Relaxed structures from a DFT study of interstitial H near the interface of SiO2 on Si0.75Ge0.25(110) strained to Si

They can include metastable forms and reference structures, such as a clean host or a free molecule. Learned potentials proposed many of the starting structures, and made any amorphous part.

A periodic cell (Ge24H7O73Si128, charge -1), relaxed in r2SCAN:
232
Lattice="10.8886 0 0 0 11.5491 0 -0.1192 0.8476 31.2664" pbc="T T T"
Si 1.552 0.341 0.587
Si 7.905 2.187 0.645
Si 1.507 4.08 0.576
H 9.81 0.315 0.694
Si 2.839 6.035 0.696
Si 7.938 6.078 0.652
Si 1.46 7.915 0.659
Si 2.746 9.884 0.733
Si 6.642 0.212 0.844
Si 2.933 2.211 0.799
Si 6.637 4.143 0.83
Si 8.043 9.894 0.804
Si 6.67 8.027 0.866
Si 10.605 0.313 2.052
Si 9.43 2.269 2.487
Si 0.008 4.129 2.479
Si 9.491 6.033 2.472
Ge 0.004 7.961 2.577
Si 9.489 9.896 2.628
Si 4.018 6.044 2.731
Si 3.976 9.909 2.74
Si 5.357 0.242 2.784
Si 4.05 2.176 2.824
Ge 5.398 4.121 2.834
Ge 5.375 7.995 2.828
Si 1.106 0.266 4.417
Si 8.159 2.205 4.512
Si 1.294 4.141 4.502
Si 8.199 6.05 4.508
Si 6.786 0.292 4.629
Si 2.651 6.046 4.617
Si 1.305 7.96 4.614
Ge 8.188 9.907 4.631
Ge 2.565 2.135 4.654
Si 6.853 4.136 4.683
Si 6.822 7.95 4.693
Ge 2.596 9.96 4.662
Si 0.008 0.244 6.487
Ge 9.48 2.151 6.51
Ge -0.024 4.144 6.501
Si 4.074 6.046 6.515
Si 9.502 6.089 6.474
Si 5.449 0.258 6.566
Ge 4.062 2.207 6.581
Si 5.457 4.145 6.57
Si 5.426 7.974 6.587
Si 10.86 7.986 6.553
Si 4.069 9.898 6.563
Si 9.527 9.909 6.6
Ge 8.123 6.059 8.43
Ge 1.334 0.267 8.483
Si 6.789 0.265 8.494
Si 2.701 2.215 8.535
Si 8.127 2.187 8.483
Si 1.333 4.103 8.486
Si 6.774 4.1 8.5
Ge 2.709 6.051 8.482
Si 1.336 8 8.481
Si 6.75 8.005 8.533
Si 2.737 9.88 8.51
Si 8.148 9.9 8.506
Si 9.487 2.185 10.41
Si -0.012 4.084 10.418
Si 4.075 6.085 10.435
Ge 9.545 6.061 10.404
Si 0.016 8.021 10.437
Si 9.512 9.902 10.424
Si 4.009 2.202 10.47
Ge 5.416 4.124 10.467
Si 5.43 7.987 10.488
Si 4.034 9.862 10.478
Si -0.032 11.82 10.455
Ge 5.404 11.815 10.45
Si 8.133 2.191 12.335
Si 2.681 2.187 12.405
Si 1.318 4.1 12.36
Si 6.781 4.094 12.423
Ge 2.677 6.064 12.359
Ge 8.137 6.052 12.392
Si 1.308 8.02 12.414
Si 6.745 7.991 12.445
Si 2.708 9.9 12.428
Ge 8.162 9.899 12.396
Si 1.342 11.806 12.374
Si 6.774 11.834 12.408
Si 4.057 2.171 14.316
Ge 9.521 2.216 14.266
Si 5.427 4.073 14.344
Si 0.01 4.151 14.308
Ge 4.1 6.066 14.339
Si 9.53 6.062 14.317
Si 5.421 11.825 14.332
Si -0.027 7.98 14.363
Si 5.427 8.032 14.405
Si 4.033 9.919 14.399
Si 9.487 9.866 14.384
Ge 0.019 11.781 14.365
Si 1.458 4.098 16.168
Ge 8.082 6.055 16.21
Si 2.781 2.167 16.276
Ge 8.202 2.194 16.284
Si 6.741 4.092 16.282
Si 2.732 6.033 16.275
Si 8.082 9.908 16.271
Si 6.757 11.827 16.266
Ge 1.311 7.972 16.371
Si 6.694 8.019 16.4
Si 2.715 9.923 16.39
Si 1.354 11.848 16.354
Si 0.192 4.194 18.084
Si 9.522 5.941 18.066
Si 4.117 2.18 18.229
Si 9.666 2.326 18.192
Si 4.034 5.992 18.215
Si 9.414 9.966 18.177
Si 5.457 11.797 18.223
Si 5.445 4.111 18.254
Si 10.673 7.974 18.262
Si -0.034 11.812 18.277
Si 5.294 7.945 18.378
Si 4.005 9.975 18.393
H 3.196 2.167 19.407
O 8.627 2.755 19.404
O 8.602 5.51 19.373
O 1.046 4.338 19.508
O 6.443 11.734 19.547
O 6.387 4.113 19.619
O 3.097 6.001 19.571
O 8.526 10.088 19.569
O 0.851 11.585 19.649
O 6.105 7.671 19.811
O 3.13 10.278 19.774
Si 7.968 4.134 19.951
Si 1.913 5.345 20.443
Si 0.28 7.928 20.544
Si 7.433 10.856 20.471
Si 1.776 10.652 20.598
O 1.008 6.55 21.029
O 1.084 9.256 21.023
H 9.846 7.967 21.194
Si 6.112 8.191 21.337
O 6.649 9.719 21.317
O 8.287 4.137 21.51
O 8.11 11.888 21.513
O 2.521 4.523 21.681
O 4.629 8.223 22.005
O 1.976 11.473 21.966
O 6.99 7.215 22.31
O 3.125 2.112 22.59
O 4.981 3.996 22.573
Si 3.386 3.701 22.742
Si 7.728 0.844 23.002
O 6.642 2.032 22.987
Si 8.752 4.615 22.96
O 9.204 6.178 23.023
Si 2.111 0.993 23.169
O 9.999 3.735 23.46
Si 8.112 7.285 23.498
Si 6.115 3.426 23.598
Si 4.447 8.344 23.613
O 0.739 1.708 23.654
O 8.42 8.882 23.655
O 9.065 1.286 23.765
O 7.397 4.387 23.84
O 7.032 11.183 23.782
O 3.2 9.281 23.985
Si 10.235 2.304 24.189
O 4.131 6.866 24.216
O 5.821 8.944 24.245
O 2.968 4.067 24.272
Si 7.233 9.728 24.409
O 2.718 11.786 24.469
O 0.799 10.109 24.848
O 5.373 3.266 25.036
H 0.357 9.266 24.963
Si 2.402 10.28 24.984
O 7.84 6.864 25.059
Si 3.931 3.797 25.561
O 10.124 2.547 25.791
Si 3.622 6.688 25.751
O 2.013 6.909 25.845
O 7.603 9.935 25.965
O 10.301 7.176 26.134
O 9.088 4.9 26.349
O 4.046 5.23 26.313
Si 8.819 6.495 26.304
O 3.301 2.671 26.506
O 2.893 10.037 26.51
H 6.646 12.253 26.482
O 4.367 7.846 26.58
Si 0.821 7.02 26.934
Si 9.465 3.449 26.969
Si 6.782 10.894 27.004
O 5.336 10.246 27.225
Si 4.079 9.267 27.301
O 8.125 2.811 27.624
O 8.134 7.063 27.647
O 1.389 1.299 27.709
Si 2.659 2.273 27.925
O 0.851 5.758 27.909
O 1.076 8.299 27.87
O 10.48 3.574 28.223
O 7.53 10.902 28.428
O 9.75 9.435 28.631
O 9.902 12.036 28.639
O 2.186 3.636 28.665
O 3.738 1.488 28.842
Si 0.799 4.448 28.836
O 7.355 4.97 28.891
O 3.831 8.875 28.85
Si 0.605 12.127 28.93
Si 7.439 3.372 28.99
Si 7.405 6.566 29
Si 0.413 9.188 29.032
O 5.92 2.846 29.054
O 5.894 7.154 29.072
O 1.175 10.616 29.081
Si 8.973 10.781 29.101
Si 4.796 2.079 29.918
Si 4.731 7.971 29.861
O 0.879 1.387 30.293
O 8.291 2.959 30.311
O 8.286 6.99 30.302
O 0.573 4.837 30.385
O 0.509 8.535 30.503
O 3.735 6.96 30.641
O 8.836 10.704 30.694
O 5.515 0.92 30.781
O 4.005 3.085 30.905
O 5.465 8.971 30.887
H 3.587 10.712 30.873
H 5.525 5.106 31.001

A periodic cell (Ge24H7O73Si128, charge -1), relaxed in r2SCAN:
232
Lattice="10.8886 0 0 0 11.5491 0 -0.1192 0.8476 31.2664" pbc="T T T"
H 10.809 11.083 0.206
Si 1.259 0.206 0.494
Si 1.512 4.019 0.571
Si 1.466 7.894 0.619
Si 7.946 2.126 0.682
Si 2.819 5.992 0.692
Si 7.942 6.071 0.668
Si 2.788 2.058 0.78
Si 2.669 9.9 0.757
Si 8.048 9.926 0.813
Si 6.603 0.202 0.856
Si 6.685 4.101 0.866
Si 6.681 8.024 0.881
Si 9.51 2.146 2.513
Si -0.007 4.094 2.463
Si 9.483 6.01 2.486
Ge -0.003 7.946 2.544
Si 0.076 0.29 2.63
Si 9.553 9.95 2.62
Si 3.991 6.023 2.727
Si 3.949 9.898 2.721
Si 5.324 0.227 2.795
Si 3.989 2.133 2.774
Ge 5.354 4.081 2.813
Ge 5.346 7.98 2.82
Si 8.138 2.177 4.484
Si 1.267 4.139 4.497
Si 8.169 6.024 4.503
Si 6.771 0.267 4.623
Si 2.638 6.033 4.619
Si 1.277 7.938 4.6
Ge 8.175 9.881 4.59
Si 1.21 0.272 4.669
Ge 2.603 2.183 4.672
Si 6.821 4.106 4.663
Si 6.801 7.931 4.683
Ge 2.618 9.902 4.674
Ge 9.442 2.157 6.502
Ge 10.849 4.134 6.502
Si 4.059 6.032 6.517
Si 9.477 6.072 6.47
Si 10.842 7.967 6.547
Si 5.442 0.242 6.568
Si 10.827 0.234 6.6
Ge 4.067 2.199 6.607
Si 5.453 4.137 6.572
Si 5.417 7.957 6.588
Si 4.065 9.882 6.585
Si 9.489 9.876 6.586
Ge 8.112 6.052 8.433
Ge 1.329 0.257 8.535
Si 6.775 0.254 8.497
Si 2.689 2.21 8.549
Si 8.106 2.182 8.486
Si 1.317 4.094 8.488
Si 6.759 4.096 8.509
Ge 2.698 6.039 8.485
Si 1.318 7.985 8.48
Si 6.733 7.992 8.54
Si 2.722 9.862 8.523
Si 8.129 9.884 8.506
Si 9.474 2.179 10.409
Si -0.024 4.076 10.42
Si 4.06 6.077 10.44
Ge 9.533 6.053 10.405
Si 0.005 8.011 10.439
Si 9.5 9.891 10.422
Si 3.999 2.195 10.481
Ge 5.403 4.118 10.476
Si 5.416 7.976 10.495
Si 4.022 9.852 10.486
Ge 5.392 11.806 10.454
Si 10.84 11.812 10.485
Si 8.121 2.187 12.335
Si 2.671 2.182 12.414
Si 1.308 4.094 12.362
Si 6.771 4.089 12.43
Ge 8.127 6.047 12.391
Ge 2.665 6.058 12.362
Si 1.298 8.014 12.415
Si 6.735 7.985 12.45
Si 2.698 9.894 12.436
Ge 8.152 9.892 12.394
Si 1.334 11.8 12.395
Si 6.764 11.828 12.409
Si 4.05 2.168 14.323
Ge 9.511 2.213 14.264
Si 0.001 4.147 14.307
Ge 4.094 6.062 14.337
Si 9.523 6.06 14.312
Si 5.412 11.821 14.332
Si 5.42 4.07 14.353
Si -0.034 7.977 14.363
Si 5.419 8.03 14.41
Si 4.024 9.916 14.404
Si 9.48 9.862 14.379
Ge 0.009 11.779 14.38
Si 1.454 4.096 16.163
Ge 8.073 6.057 16.2
Si 2.776 2.166 16.285
Ge 8.191 2.193 16.279
Si 6.732 4.094 16.294
Si 2.729 6.03 16.27
Si 8.076 9.906 16.263
Si 6.749 11.824 16.263
Ge 1.309 7.969 16.367
Si 6.686 8.02 16.405
Si 2.708 9.922 16.394
Si 1.347 11.847 16.367
Si 9.518 5.95 18.046
Si 0.18 4.195 18.073
Si 4.114 2.183 18.238
Si 9.656 2.326 18.184
Si 4.028 5.999 18.212
Si 9.414 9.96 18.165
Si 5.45 11.797 18.221
Si 5.441 4.118 18.274
Si 10.678 7.975 18.257
Si -0.043 11.812 18.288
Si 5.288 7.95 18.387
Si 3.995 9.978 18.401
O 8.581 5.527 19.341
H 3.192 2.161 19.413
O 8.605 2.763 19.379
O 1.031 4.345 19.495
O 3.067 6.029 19.55
O 8.507 10.058 19.544
O 6.443 11.731 19.538
O 6.383 4.126 19.64
O 0.835 11.588 19.665
O 6.088 7.671 19.825
O 3.119 10.29 19.777
Si 7.973 4.148 19.94
Si 1.898 5.353 20.427
Si 0.273 7.934 20.545
Si 7.436 10.847 20.453
Si 1.768 10.659 20.613
O 0.99 6.548 21.029
O 1.08 9.257 21.028
H 9.833 7.979 21.181
Si 6.102 8.201 21.349
O 6.651 9.724 21.314
O 8.369 4.161 21.48
O 8.146 11.88 21.47
O 2.529 4.52 21.643
O 4.618 8.255 22.013
O 1.97 11.479 21.98
O 6.975 7.227 22.328
O 5.003 4.002 22.502
O 3.142 2.119 22.568
Si 3.409 3.71 22.7
Si 7.761 0.863 22.949
O 6.69 2.063 22.907
Si 8.793 4.647 22.94
O 9.217 6.216 23.019
Si 2.134 1.008 23.176
Si 6.148 3.449 23.524
O 10.029 3.766 23.468
Si 8.107 7.301 23.51
Si 4.436 8.376 23.623
O 9.102 1.303 23.704
O 0.772 1.734 23.674
O 8.408 8.899 23.659
O 7.047 11.217 23.737
O 7.416 4.422 23.78
O 3.181 9.297 24.008
Si 10.252 2.322 24.18
O 3.013 4.104 24.224
O 4.134 6.893 24.215
O 5.806 8.998 24.247
Si 7.227 9.771 24.392
O 2.768 11.813 24.468
O 5.422 3.289 24.965
O 0.847 10.182 24.978
Si 2.456 10.325 25.036
O 7.836 6.872 25.066
H 0.393 9.352 25.136
Si 3.984 3.814 25.503
O 10.087 2.535 25.78
Si 3.637 6.69 25.752
O 2.027 6.9 25.869
O 7.594 10.004 25.942
O 10.302 7.148 26.118
O 9.055 4.885 26.349
O 4.089 5.231 26.282
Si 8.817 6.485 26.308
O 3.38 2.66 26.415
H 6.369 12.21 26.383
O 3.034 10.092 26.534
O 4.392 7.834 26.588
Si 0.817 7.034 26.937
Si 9.456 3.439 26.971
Si 6.754 10.934 26.991
Si 4.131 9.231 27.36
O 5.461 10.105 27.443
O 1.47 1.297 27.56
O 8.133 2.798 27.661
O 8.15 7.058 27.661
Si 2.721 2.287 27.832
O 1.03 8.364 27.81
O 0.837 5.814 27.961
O 10.515 3.578 28.182
O 7.633 11.184 28.305
O 2.24 3.681 28.516
O 9.75 9.566 28.631
O 3.822 1.511 28.736
O 10.011 12.162 28.69
Si 0.842 4.44 28.799
O 3.8 8.78 28.882
Si 0.734 12.195 28.854
Si 7.473 3.358 29.04
O 7.462 4.959 28.957
Si 7.444 6.557 29.027
Si 0.415 9.262 28.996
O 1.23 10.657 29.025
O 5.933 2.909 29.149
O 5.918 7.106 29.107
Si 9.009 10.943 29.074
Si 4.779 2.073 29.912
Si 4.754 7.931 29.893
O 1.213 1.541 30.102
O 8.328 2.894 30.349
O 8.311 7.014 30.33
O 0.616 4.773 30.361
O 0.512 8.578 30.455
O 8.719 10.835 30.644
O 3.8 6.908 30.708
O 5.516 0.912 30.769
O 3.895 2.982 30.909
O 5.5 8.971 30.879
H 3.528 10.762 30.907
H 5.603 4.961 31.004

A periodic cell (Ge24H7O73Si128, charge +1), relaxed in HSE06:
232
Lattice="10.8886 0 0 0 11.5491 0 -0.1192 0.8476 31.2664" pbc="T T T"
Si 1.516 4.081 0.536
Si 1.497 0.328 0.622
Si 7.972 2.088 0.649
Si 8.148 5.785 0.642
Si 1.467 7.903 0.639
Si 2.85 6.033 0.675
Si 2.716 9.889 0.717
Si 2.913 2.2 0.777
Si 6.671 4.011 0.838
Si 8.127 9.972 0.794
Si 6.614 0.197 0.867
Si 6.52 8.303 0.889
H 7.1 6.842 1.175
Si 0.019 0.298 2.515
Si 9.505 2.187 2.481
Si 0.063 4.081 2.47
Si 9.578 5.997 2.514
Ge 0.043 7.959 2.569
Si 9.554 9.92 2.634
Si 4.007 6.047 2.706
Si 3.908 9.972 2.739
Si 5.337 0.261 2.799
Si 4.039 2.196 2.797
Ge 5.408 4.136 2.826
Ge 5.278 8.055 2.858
Si 8.162 2.189 4.477
Si 1.297 4.15 4.512
Si 8.194 6.04 4.488
Si 1.214 0.286 4.569
Si 6.779 0.293 4.626
Si 2.67 6.042 4.614
Si 1.3 7.939 4.626
Ge 8.181 9.911 4.604
Ge 2.621 2.193 4.668
Si 6.862 4.124 4.67
Si 6.822 7.954 4.657
Ge 2.606 9.922 4.692
Si 10.834 0.255 6.529
Ge 9.453 2.177 6.498
Ge 10.86 4.154 6.501
Si 4.084 6.042 6.509
Si 9.488 6.095 6.464
Si 5.461 0.255 6.573
Ge 4.083 2.205 6.608
Si 5.471 4.146 6.563
Si 5.435 7.97 6.567
Si 10.856 7.981 6.556
Si 4.085 9.899 6.58
Si 9.509 9.891 6.584
Ge 8.118 6.064 8.425
Ge 1.343 0.268 8.478
Si 6.791 0.265 8.498
Si 2.697 2.224 8.539
Si 8.115 2.194 8.481
Si 1.331 4.11 8.484
Si 6.769 4.105 8.501
Ge 2.715 6.053 8.476
Si 1.335 7.999 8.478
Si 6.745 8.01 8.524
Si 2.737 9.873 8.511
Si 8.143 9.898 8.499
Si 9.488 2.189 10.396
Si -0.014 4.086 10.411
Si 4.074 6.091 10.433
Ge 9.545 6.065 10.398
Si 0.017 8.024 10.431
Si 9.513 9.901 10.412
Si -0.038 11.821 10.441
Ge 5.4 11.816 10.449
Si 4.006 2.204 10.469
Ge 5.409 4.128 10.463
Si 5.426 7.99 10.477
Si 4.032 9.862 10.475
Si 8.132 2.195 12.321
Si 1.319 4.103 12.35
Si 2.674 2.188 12.394
Si 6.782 4.095 12.411
Ge 2.672 6.069 12.354
Ge 8.133 6.056 12.382
Si 1.306 8.026 12.405
Si 6.742 7.996 12.432
Si 2.705 9.903 12.419
Ge 8.16 9.901 12.384
Si 1.343 11.806 12.357
Si 6.776 11.838 12.402
Ge 9.523 2.22 14.25
Si 4.056 2.173 14.296
Si 5.422 4.073 14.324
Si 0.01 4.157 14.293
Ge 4.102 6.07 14.329
Si 9.534 6.067 14.301
Ge 0.016 11.782 14.345
Si 5.417 11.829 14.319
Si -0.028 7.984 14.35
Si 5.426 8.04 14.39
Si 4.032 9.924 14.385
Si 9.485 9.866 14.372
Si 1.463 4.102 16.145
Ge 8.075 6.06 16.185
Si 6.755 11.829 16.248
Si 2.781 2.17 16.252
Ge 8.201 2.196 16.267
Si 6.742 4.093 16.252
Si 2.729 6.038 16.262
Si 8.077 9.913 16.253
Si 1.358 11.852 16.328
Ge 1.306 7.976 16.359
Si 6.691 8.025 16.384
Si 2.71 9.926 16.368
Si 9.519 5.944 18.04
Si 0.194 4.202 18.061
Si 4.119 2.182 18.199
Si 9.674 2.334 18.173
Si 5.448 4.107 18.22
Si 4.041 5.987 18.198
Si 10.658 7.981 18.242
Si 9.411 9.98 18.161
Si 5.451 11.797 18.204
Si -0.03 11.819 18.251
Si 5.285 7.948 18.363
Si 3.999 9.977 18.372
O 8.6 5.505 19.338
H 3.193 2.177 19.369
O 8.647 2.759 19.388
O 1.046 4.349 19.477
O 8.531 10.123 19.549
O 6.43 11.729 19.525
O 6.396 4.099 19.573
O 3.114 5.975 19.553
O 0.857 11.595 19.617
O 3.122 10.282 19.744
O 6.094 7.687 19.795
Si 7.97 4.132 19.923
Si 1.916 5.344 20.419
Si 0.284 7.932 20.52
Si 7.428 10.87 20.453
Si 1.772 10.659 20.57
O 1.026 6.562 20.991
O 1.076 9.265 20.988
H 9.855 7.959 21.182
Si 6.114 8.203 21.32
O 6.663 9.722 21.298
O 8.269 4.151 21.484
O 8.083 11.905 21.505
O 2.499 4.521 21.667
O 1.962 11.469 21.945
O 4.635 8.241 21.992
O 6.983 7.231 22.304
O 3.09 2.112 22.577
O 4.951 3.983 22.569
Si 3.356 3.696 22.727
Si 8.721 4.613 22.938
Si 7.704 0.843 22.996
O 6.616 2.026 23.002
O 9.179 6.173 23.027
Si 2.082 0.989 23.146
O 9.959 3.727 23.448
Si 8.094 7.284 23.496
O 0.707 1.697 23.628
Si 6.086 3.424 23.59
Si 4.447 8.357 23.593
O 8.415 8.874 23.673
O 9.035 1.279 23.771
O 7.364 4.391 23.814
O 7.02 11.177 23.777
O 3.207 9.298 23.969
Si 10.21 2.298 24.164
O 4.111 6.887 24.202
O 5.817 8.939 24.246
O 2.941 4.064 24.26
Si 7.224 9.728 24.404
O 2.683 11.795 24.459
H 0.415 9.212 24.652
O 0.799 10.063 24.858
O 5.347 3.278 25.035
Si 2.395 10.283 24.961
O 7.83 6.864 25.065
Si 3.905 3.814 25.542
Si 3.611 6.707 25.732
O 10.125 2.546 25.775
O 2.008 6.958 25.854
O 7.576 9.947 25.967
O 10.293 7.154 26.15
O 9.062 4.89 26.346
O 4.018 5.248 26.293
Si 8.814 6.483 26.291
H 6.619 0.723 26.482
O 3.269 2.713 26.522
O 2.892 10.045 26.494
O 4.371 7.849 26.575
Si 9.478 3.45 26.944
Si 0.817 7.048 26.933
Si 6.758 10.908 26.99
Si 4.074 9.273 27.274
O 5.322 10.258 27.253
O 8.153 2.815 27.644
O 8.145 7.03 27.663
O 1.411 1.321 27.816
Si 2.676 2.309 27.948
O 0.9 5.791 27.921
O 1.025 8.325 27.889
O 10.502 3.604 28.193
O 7.504 10.925 28.427
O 9.897 12.047 28.553
O 2.192 3.647 28.731
O 9.699 9.447 28.707
O 3.781 1.528 28.841
Si 0.809 4.476 28.821
O 3.842 8.854 28.835
Si 7.508 3.349 29.023
O 7.48 4.954 29.036
Si 7.424 6.549 29.007
Si 0.566 12.138 28.971
O 5.976 2.874 29.126
O 5.902 7.09 29.073
Si 0.373 9.201 29.053
O 1.13 10.629 29.15
Si 8.953 10.835 29.067
Si 4.753 7.954 29.816
Si 4.831 2.083 29.925
O 8.354 2.862 30.333
O 8.248 7.064 30.346
O 0.667 1.34 30.405
O 0.547 4.858 30.377
O 0.48 8.528 30.52
O 3.802 6.976 30.678
O 8.863 10.908 30.68
O 5.531 0.905 30.787
O 5.557 8.971 30.801
O 4.03 3.052 30.944
H 3.591 10.746 30.886
H 5.626 5.032 30.964

A periodic cell (Ge24H7O73Si128, charge +1), relaxed in HSE06:
232
Lattice="10.8886 0 0 0 11.5491 0 -0.1192 0.8476 31.2664" pbc="T T T"
Si 1.736 7.902 0.35
Si 1.488 4.085 0.534
Si 1.488 0.341 0.626
Si 2.946 5.948 0.632
Si 7.952 6.087 0.621
Si 7.945 2.165 0.651
Si 2.798 9.957 0.684
Si 2.9 2.214 0.792
Si 6.692 4.132 0.843
Si 6.688 8.033 0.831
Si 8.038 9.943 0.772
Si 6.619 0.238 0.855
H 0.807 7.83 1.619
Si 0.011 0.322 2.521
Si 9.491 2.213 2.472
Si 0.024 4.126 2.466
Si 9.423 5.968 2.492
Si 9.456 10.013 2.628
Si 4.028 6.051 2.713
Si 3.992 9.903 2.71
Si 5.343 0.253 2.792
Si 4.043 2.187 2.803
Ge 5.409 4.126 2.82
Ge 5.396 7.995 2.799
Ge 10.631 7.969 2.933
Si 8.158 2.197 4.481
Si 1.272 4.161 4.504
Si 8.167 6.033 4.542
Si 1.224 0.281 4.562
Si 6.759 0.311 4.638
Si 2.663 6.035 4.606
Ge 8.147 9.92 4.646
Ge 2.609 2.205 4.66
Si 6.835 4.117 4.688
Si 1.325 7.949 4.727
Si 6.806 7.946 4.689
Ge 2.641 9.925 4.65
Si 10.843 0.252 6.529
Ge 9.454 2.172 6.497
Ge 10.859 4.152 6.512
Si 4.072 6.046 6.513
Si 9.486 6.087 6.493
Si 5.444 0.267 6.583
Ge 4.058 2.213 6.615
Si 5.454 4.145 6.579
Si 5.42 7.975 6.587
Si 10.841 7.983 6.624
Si 4.076 9.905 6.581
Si 9.504 9.9 6.604
Ge 8.109 6.065 8.445
Ge 1.336 0.27 8.49
Si 6.781 0.271 8.506
Si 8.113 2.193 8.483
Si 1.325 4.111 8.496
Si 6.762 4.103 8.511
Ge 2.709 6.052 8.485
Si 1.335 8.002 8.523
Si 6.738 8.012 8.536
Si 2.731 9.88 8.517
Si 8.133 9.904 8.514
Si 2.687 2.225 8.553
Si 9.481 2.191 10.402
Si -0.022 4.088 10.421
Si 4.072 6.09 10.439
Ge 9.537 6.066 10.415
Si 9.504 9.905 10.425
Si 4.002 2.205 10.48
Ge 5.407 4.127 10.475
Si 0.007 8.026 10.461
Si 5.422 7.992 10.488
Si 4.03 9.865 10.481
Ge 5.396 11.819 10.46
Si 10.842 11.823 10.451
Si 8.128 2.196 12.328
Si 2.669 2.19 12.404
Si 1.314 4.104 12.357
Si 6.779 4.095 12.423
Ge 2.668 6.069 12.359
Ge 8.127 6.057 12.396
Si 1.304 8.027 12.424
Si 6.737 7.997 12.442
Si 2.701 9.905 12.425
Ge 8.154 9.903 12.395
Si 1.339 11.807 12.364
Si 6.772 11.84 12.411
Si 4.052 2.174 14.305
Ge 9.52 2.22 14.255
Si 5.419 4.073 14.334
Si 0.006 4.157 14.3
Ge 4.1 6.07 14.333
Si 9.531 6.068 14.311
Si 5.413 11.83 14.327
Si -0.03 7.985 14.365
Si 5.421 8.041 14.397
Si 4.028 9.926 14.391
Si 9.483 9.867 14.378
Ge 0.013 11.783 14.353
Si 1.461 4.101 16.15
Ge 8.071 6.061 16.192
Si 2.779 2.171 16.261
Ge 8.197 2.195 16.27
Si 6.74 4.093 16.262
Si 2.729 6.037 16.266
Si 8.073 9.913 16.256
Si 6.75 11.829 16.254
Si 1.357 11.853 16.336
Ge 1.309 7.975 16.368
Si 6.687 8.026 16.387
Si 2.71 9.928 16.376
Si 9.518 5.943 18.042
Si 0.191 4.201 18.063
Si 4.117 2.184 18.209
Si 9.671 2.332 18.173
Si 5.449 4.108 18.231
Si 4.041 5.988 18.201
Si 10.661 7.978 18.246
Si 9.413 9.975 18.157
Si 5.449 11.799 18.214
Si -0.034 11.817 18.255
Si 5.284 7.95 18.364
Si 3.996 9.978 18.382
O 8.598 5.506 19.338
H 3.191 2.177 19.378
O 8.638 2.757 19.381
O 1.044 4.347 19.478
O 8.528 10.11 19.542
O 6.44 11.738 19.526
O 6.395 4.103 19.585
O 3.11 5.979 19.552
O 0.849 11.589 19.624
O 6.102 7.689 19.788
O 3.111 10.272 19.754
Si 7.973 4.132 19.925
Si 1.917 5.34 20.42
Si 7.435 10.867 20.448
Si 0.28 7.923 20.524
Si 1.761 10.652 20.578
O 1.027 6.557 20.997
O 1.06 9.263 21.008
H 9.85 7.944 21.181
Si 6.124 8.206 21.314
O 6.661 9.728 21.291
O 8.295 4.145 21.48
O 8.112 11.889 21.497
O 2.508 4.511 21.659
O 4.648 8.237 21.99
O 1.938 11.457 21.96
O 7.005 7.239 22.287
O 4.964 3.965 22.546
O 3.098 2.099 22.565
Si 3.37 3.685 22.714
Si 8.734 4.611 22.938
Si 7.726 0.833 22.986
O 6.642 2.017 22.97
O 9.189 6.17 23.025
Si 2.092 0.986 23.151
O 9.969 3.722 23.451
Si 8.105 7.286 23.489
O 0.721 1.693 23.644
Si 6.102 3.407 23.567
Si 4.472 8.35 23.594
O 8.435 8.876 23.674
O 9.059 1.264 23.761
O 7.37 4.383 23.799
O 7.039 11.173 23.773
O 3.243 9.304 23.969
Si 10.219 2.296 24.17
O 2.963 4.053 24.247
O 4.141 6.876 24.192
O 5.841 8.933 24.247
H 0.416 9.64 24.192
Si 7.242 9.727 24.412
O 2.69 11.777 24.454
O 5.364 3.238 25.008
O 7.807 6.857 25.044
O 0.858 9.898 25
Si 2.433 10.266 24.983
Si 3.933 3.793 25.524
Si 3.628 6.674 25.715
O 10.12 2.533 25.779
O 2.023 6.873 25.812
O 7.587 9.956 25.973
O 10.293 7.087 26.057
O 9.009 4.859 26.306
O 4.07 5.223 26.272
Si 8.809 6.459 26.253
O 3.287 2.699 26.502
O 2.947 10.069 26.51
H 6.542 12.237 26.492
O 4.352 7.824 26.574
Si 0.808 7.054 26.849
Si 9.46 3.446 26.937
Si 6.753 10.887 27.014
Si 4.079 9.234 27.304
O 5.361 10.172 27.329
O 8.2 7.037 27.634
O 8.155 2.792 27.654
O 1.006 8.395 27.719
O 1.388 1.379 27.798
Si 2.667 2.348 27.93
O 0.87 5.879 27.947
O 10.496 3.655 28.167
O 7.516 10.953 28.438
O 9.894 12.073 28.573
O 2.191 3.712 28.669
O 9.708 9.475 28.704
O 3.749 1.562 28.847
Si 0.801 4.529 28.795
O 3.815 8.791 28.857
Si 0.398 9.236 28.922
Si 7.488 3.366 29.01
O 7.449 4.964 28.961
Si 7.489 6.56 28.988
Si 0.569 12.169 28.95
O 5.952 2.897 29.11
O 5.985 7.158 29.059
O 1.151 10.66 29.068
Si 8.958 10.857 29.092
Si 4.795 7.931 29.825
Si 4.806 2.126 29.923
O 8.327 2.91 30.335
O 8.349 7.005 30.306
O 0.687 1.337 30.4
O 0.552 4.86 30.366
O 0.623 8.507 30.362
O 3.887 6.848 30.632
O 8.863 10.91 30.703
O 5.507 0.96 30.795
H 3.642 10.873 30.832
O 3.988 3.092 30.931
O 5.471 8.965 30.869
H 5.604 5.006 30.992
